Relaxed surfaces of SrGa4O7 (C2/c)

Miller indices refer to the conventional cell with roughly a = 13.5 Å, b = 9.2 Å, c = 5.7 Å, beta = 105.8°. A slab's termination, or an adsorbate's site, needn't be the most stable one. Unless it was free, the lattice is the bulk crystal's, which may come from another functional.

A (100) slab (16 Ga, 28 O and 4 Sr atoms), relaxed in r2SCAN:
48
Lattice="5.7122 0 0 0 9.215 0 0 0 28.3784" pbc="T T F"
O 0.438 4.475 8.171
Sr 1.51 2.261 8.573
O 0.388 0.1 9.049
O 2.455 6.975 9.083
O 3.061 0.651 9.323
Ga 1.529 5.501 9.268
Ga 4.801 4.275 9.497
Ga 1.872 8.526 9.766
O 5.254 2.585 9.947
O 2.926 4.218 9.916
Ga 4.725 0.825 9.974
O 0.012 5.636 10.408
O 1.688 8.558 11.675
O 4.564 0.309 11.752
Ga 2.944 3.786 11.866
Ga 0.079 5.484 12.23
O 2.252 2.167 12.321
Ga 2.894 0.486 12.573
O 4.544 4.19 12.643
O 1.757 4.932 12.696
Ga 0.118 8.6 12.724
O 5.291 6.942 13.157
Sr 0.499 2.87 14.074
O 0.494 0.367 14.212
O 3.185 8.848 14.166
Sr 3.18 6.345 14.304
O 4.1 2.273 15.221
Ga 3.561 0.615 15.655
O 1.922 4.283 15.683
O 4.847 5.025 15.736
Ga 0.785 8.729 15.806
Ga 3.6 3.731 16.148
O 1.427 7.048 16.058
Ga 0.734 5.429 16.513
O 4.827 8.906 16.626
O 1.991 0.657 16.703
O 3.667 3.579 17.971
O 4.137 6.631 18.431
Ga 4.666 8.39 18.405
O 0.753 4.997 18.463
Ga 1.807 0.689 18.612
Ga 4.59 4.94 18.881
Ga 2.15 3.714 19.111
O 0.617 8.564 19.055
O 1.224 2.24 19.295
O 3.291 9.115 19.33
Sr 2.168 6.954 19.805
O 3.24 4.74 20.208

A (100) slab (16 Ga, 28 O and 4 Sr atoms), relaxed in r2SCAN with the first 20 atoms held:
48
Lattice="5.7122 0 0 0 9.215 0 0 0 26.8699" pbc="T T F"
O 4.541 0.576 11.74
O 1.685 8.639 11.74
Ga 2.917 3.795 12.004
Ga 0.061 5.42 12.004
Ga 2.881 0.557 12.639
O 2.233 2.234 12.625
O 5.089 6.981 12.625
Ga 0.025 8.658 12.639
O 4.57 4.188 12.681
O 1.713 5.027 12.681
O 0.411 0.321 14.189
Sr 0.411 2.887 14.189
Sr 3.267 6.328 14.189
O 3.267 8.894 14.189
Ga 3.653 0.557 15.74
O 1.965 4.188 15.698
O 4.821 5.027 15.698
Ga 0.797 8.658 15.74
O 4.302 2.234 15.753
O 1.446 6.981 15.753
O 0.86 4.561 7.916
O 3.716 4.654 7.916
Sr 2.05 2.382 8.305
Sr 4.906 6.833 8.305
Ga 5.073 4.054 9.015
Ga 2.217 5.161 9.015
O 3.113 0.442 9.202
O 5.464 2.297 9.194
O 2.608 6.918 9.194
O 0.257 8.773 9.202
Ga 4.775 0.782 9.905
Ga 1.919 8.433 9.905
O 2.794 3.798 10.168
O 5.65 5.417 10.168
Ga 3.628 3.76 16.305
Ga 0.772 5.455 16.305
O 1.982 0.597 16.591
O 4.838 8.618 16.591
O 3.427 4.15 18.179
O 0.571 5.065 18.179
Ga 1.925 0.566 18.556
Ga 1.705 3.67 18.599
Ga 4.561 5.545 18.599
Ga 4.782 8.649 18.556
O 3.657 0.764 18.936
O 0.801 8.451 18.936
O 1.054 2.161 19.029
O 3.911 7.054 19.029

A (111) slab (24 Ga, 42 O and 6 Sr atoms), relaxed in r2SCAN:
72
Lattice="8.1684 0 0 3.9116 10.1117 0 0 0 28.8283" pbc="T T F"
Sr 4.96 9.23 8.486
O 5.016 6.588 8.836
O 9.439 8.343 8.804
O 3.15 0.293 9.011
O 0.683 1.419 9.213
O 6.585 3.629 9.31
Ga 6.197 5.339 9.505
Ga 8.74 9.885 9.49
Ga 2.337 1.66 9.998
Ga 7.353 2.146 9.99
O 6.052 0.868 10.202
Ga 8.962 7.324 10.238
O 3.098 3.232 10.318
O 7.692 6.065 10.32
Ga 4.212 6.867 10.505
O 4.931 8.537 10.771
O 10.609 6.866 11.093
O 5.014 5.349 11.245
O 8.226 8.886 11.178
Ga 6.444 9.064 11.641
O 2.317 0.81 11.765
O 7.865 2.358 11.809
Ga 3.92 3.88 11.757
Sr 7.254 4.671 12.358
Sr 5.871 0.595 12.65
Ga 0.901 1.418 12.817
O 5.066 2.977 12.877
O 2.605 4.593 12.945
Ga 10.398 6.421 12.91
O 8.617 6.584 13.22
O 6.224 8.215 13.289
O 12.063 10.103 13.561
O 3.357 7.203 14.072
Ga 4.598 8.525 14.14
Ga 7.797 7.866 14.221
O 1.314 2.307 14.36
O 8.684 9.405 14.469
Ga 2.201 3.847 14.607
Ga 5.4 3.188 14.689
O 6.641 4.509 14.757
O 6.103 1.609 15.267
O 3.774 3.498 15.54
O 9.549 5.129 15.608
Ga 7.769 5.291 15.919
O 7.393 7.119 15.883
Ga 5.185 0.183 16.011
O 4.932 8.736 15.951
Sr 8.383 1.006 16.178
Sr 2.744 7.042 16.47
O 10.301 9.355 17.02
O 3.77 0.79 17.063
Ga 6.078 7.833 17.071
Ga 3.554 2.648 17.187
O 4.984 6.364 17.583
O 1.772 2.826 17.651
O 7.558 4.846 17.736
O 5.067 3.176 18.057
Ga 5.786 4.846 18.323
O 2.306 5.647 18.508
O 6.9 8.48 18.511
O 8.202 0.733 18.626
Ga 9.205 4.389 18.59
Ga 10.813 9.567 18.839
Ga 7.661 10.053 18.83
Ga 1.257 1.827 19.338
Ga 3.801 6.373 19.323
O 3.413 8.083 19.519
O 5.403 0.182 19.615
O 2.936 1.308 19.817
O 8.727 3.37 20.024
O 4.982 5.125 19.993
Sr 5.038 2.483 20.343

A (31-1) slab (24 Ga, 42 O and 6 Sr atoms), relaxed in r2SCAN:
72
Lattice="8.8509 0 0 -2.2976 10.5956 0 0 0 26.0774" pbc="T T F"
O 5.421 4.144 7.698
O 2.275 3.729 8.284
O 7.976 1.634 8.505
Ga 3.996 3.663 8.707
O 0.356 7.839 8.828
Sr 1.754 1.404 8.928
Ga 6.208 5.171 8.917
Ga 7.503 0.001 9.038
O 6.15 7.042 9.114
O -2.045 9.819 9.109
Sr 1.229 5.464 9.442
O 2.967 7.324 9.427
Ga 1.897 8.746 9.412
Ga -1.299 8.206 9.513
O 3.515 10.134 9.492
O 4.011 2.026 9.569
O 7.782 4.624 9.576
Ga 7.859 2.835 9.882
O 4.632 5.067 10.136
Ga 4.563 6.962 10.165
O 1.024 10.015 10.379
Ga 4.989 0.922 10.573
O 0.679 2.672 10.659
O 6.56 2.068 10.973
O -1.066 8.136 11.406
O 4.883 7.584 11.838
Ga 0.364 9.235 11.946
O 1.574 5.268 11.992
Ga 1.15 3.463 12.217
O 4.79 0.506 12.364
Sr 4.369 4.755 12.644
Ga 6.547 7.504 12.675
Ga 6.978 2.039 12.785
O 2.019 0.059 12.92
O 2.729 2.929 12.925
O 1.521 8.182 12.852
O 7.676 0.424 13.152
O -0.464 3.293 13.157
O 6.587 5.766 13.226
Ga 3.427 1.314 13.293
Ga 1.561 6.445 13.402
Sr 3.739 9.193 13.433
O 5.615 2.847 13.713
Ga -1.893 10.485 13.861
Ga 7.743 4.713 14.132
O 6.534 8.68 14.086
O 3.225 6.364 14.239
O 0.322 5.812 14.672
O 3.845 1.284 15.104
O 0.876 0.68 15.419
Ga 5.417 2.431 15.504
O 7.084 3.933 15.698
Ga 3.545 6.986 15.913
O 3.476 8.881 15.941
Ga 2.546 0.517 16.196
O 6.394 1.326 16.508
O 0.325 9.324 16.502
O 4.593 3.814 16.585
Ga 0.556 5.742 16.564
Sr 6.878 8.484 16.636
Ga 6.211 5.202 16.665
O 5.141 6.624 16.65
Ga 2.903 3.352 17.039
O 1.301 4.129 16.968
O 1.957 6.906 16.964
Sr -0.2 1.948 17.149
O -1.099 6.11 17.25
Ga 1.9 8.778 17.161
Ga 4.111 10.285 17.37
O 2.429 1.719 17.572
O 5.832 10.219 17.793
O 2.687 9.805 18.379

A (001) slab (16 Ga, 28 O and 4 Sr atoms), relaxed in r2SCAN with the first 20 atoms held:
48
Lattice="8.1684 0 0 -2.9705 7.6091 0 0 0 25.811" pbc="T T F"
O 3.348 5.998 10.963
Ga -0.649 5.039 11.273
Sr 1.935 0.761 11.532
Ga 5.196 2.704 11.48
O 3.383 2.881 11.532
Ga 2.559 4.506 11.583
Ga 3.889 7.52 11.79
O 6.299 3.982 12.101
O 5.541 1.097 12.386
O -0.221 6.239 12.615
O 5.021 7.222 13.196
O 2.229 4.755 13.425
O 1.471 1.87 13.711
Ga 0.911 5.941 14.021
Ga 5.212 1.346 14.228
O 4.388 2.971 14.279
Ga 2.574 3.147 14.331
Sr 5.835 5.09 14.279
Ga 0.251 0.812 14.538
O 1.452 7.463 14.848
O 5.825 0.916 8.024
O 0.281 2.643 8.159
O 1.48 5.594 8.19
O 3.309 3.538 8.376
Ga 4.377 2.028 8.624
Sr 3.854 6.187 8.615
Ga 1.506 3.785 8.738
Ga 7.127 1.826 9.034
Ga 0.287 6.634 8.97
O 3.248 0.761 9.329
O 5.688 2.831 9.723
O -1.18 6.06 9.846
O 7.761 0.694 10.372
O 0.982 4.212 10.628
O 6.789 1.64 15.183
O 0.009 5.158 15.439
O -2.189 7.4 15.965
O 2.082 3.02 16.088
O 4.522 5.091 16.482
Ga 0.643 4.026 16.777
Ga 4.513 6.827 16.841
Ga 6.265 2.066 17.073
Ga 3.394 3.824 17.187
Sr 0.946 7.274 17.196
O 4.461 2.314 17.435
O 6.291 0.258 17.621
O -0.679 3.209 17.652
O 1.946 4.936 17.787

A (201) slab (24 Ga, 42 O and 6 Sr atoms), relaxed in r2SCAN with the first 28 atoms held:
72
Lattice="9.215 0 0 -4.6075 9.9568 0 0 0 27.5654" pbc="T T F"
O 8.639 0.84 11.817
Ga 4.051 4.53 11.928
Ga -4.051 9.303 11.915
O 5.184 3.036 12.025
O 2.374 4.029 12.34
Ga -0.812 9.69 12.42
O -0.42 3.671 12.721
Sr -1.72 5.833 12.852
O 4.928 5.833 12.852
O -0.42 7.995 12.983
Ga -0.812 1.976 13.284
O 2.374 7.637 13.364
O 5.184 8.63 13.679
Ga 5.164 2.364 13.789
Ga 4.051 7.137 13.776
O 4.031 0.87 13.887
O 6.841 1.863 14.201
Ga 0.812 7.524 14.281
O 0.42 1.505 14.582
Sr 1.72 3.667 14.713
O 4.287 3.667 14.713
O 0.42 5.829 14.845
Ga -3.795 9.767 15.146
O -2.374 5.471 15.225
O 4.031 6.464 15.54
Ga 5.164 4.97 15.638
Ga 4.051 0.198 15.651
O 0.576 8.661 15.748
O 4.837 7.388 8.202
O -0.051 0.485 8.837
Ga 3.912 8.775 8.871
O 4.663 1.289 9.056
O 2.106 8.618 9.068
Sr 2.298 0.919 9.197
O -0.78 8.339 9.202
Ga 0.603 9.525 9.419
Ga 5.088 6.5 9.763
Ga -0.941 6.704 9.85
O 7.104 2.607 9.989
Ga -0.595 1.719 10.086
O 0.93 2.744 10.066
O 3.807 5.33 10.288
O -2.489 6.087 10.412
Ga 5.575 1.934 10.57
O 0.281 5.713 10.735
O 4.438 8.124 10.738
Sr 2.165 7.153 11.043
O 5.266 0.146 11.295
Ga 0.818 3.999 11.358
O -2.364 9.88 11.493
O -2.244 9.577 16.073
Ga -0.818 5.502 16.207
O 3.949 9.354 16.271
Sr 7.05 2.347 16.523
O 4.777 1.376 16.828
O -0.281 3.787 16.83
Ga 3.64 7.566 16.995
O 2.489 3.413 17.153
O 5.408 4.17 17.278
O -0.93 6.756 17.499
Ga 0.595 7.781 17.479
O 2.111 6.893 17.577
Ga 0.941 2.797 17.716
Ga 4.127 3 17.803
Ga 4.004 9.932 18.147
O 0.78 1.161 18.363
Sr -2.298 8.582 18.368
O 7.109 0.882 18.498
O 4.552 8.211 18.509
Ga 5.303 0.725 18.694
O 0.051 9.015 18.729
O 4.378 2.112 19.363
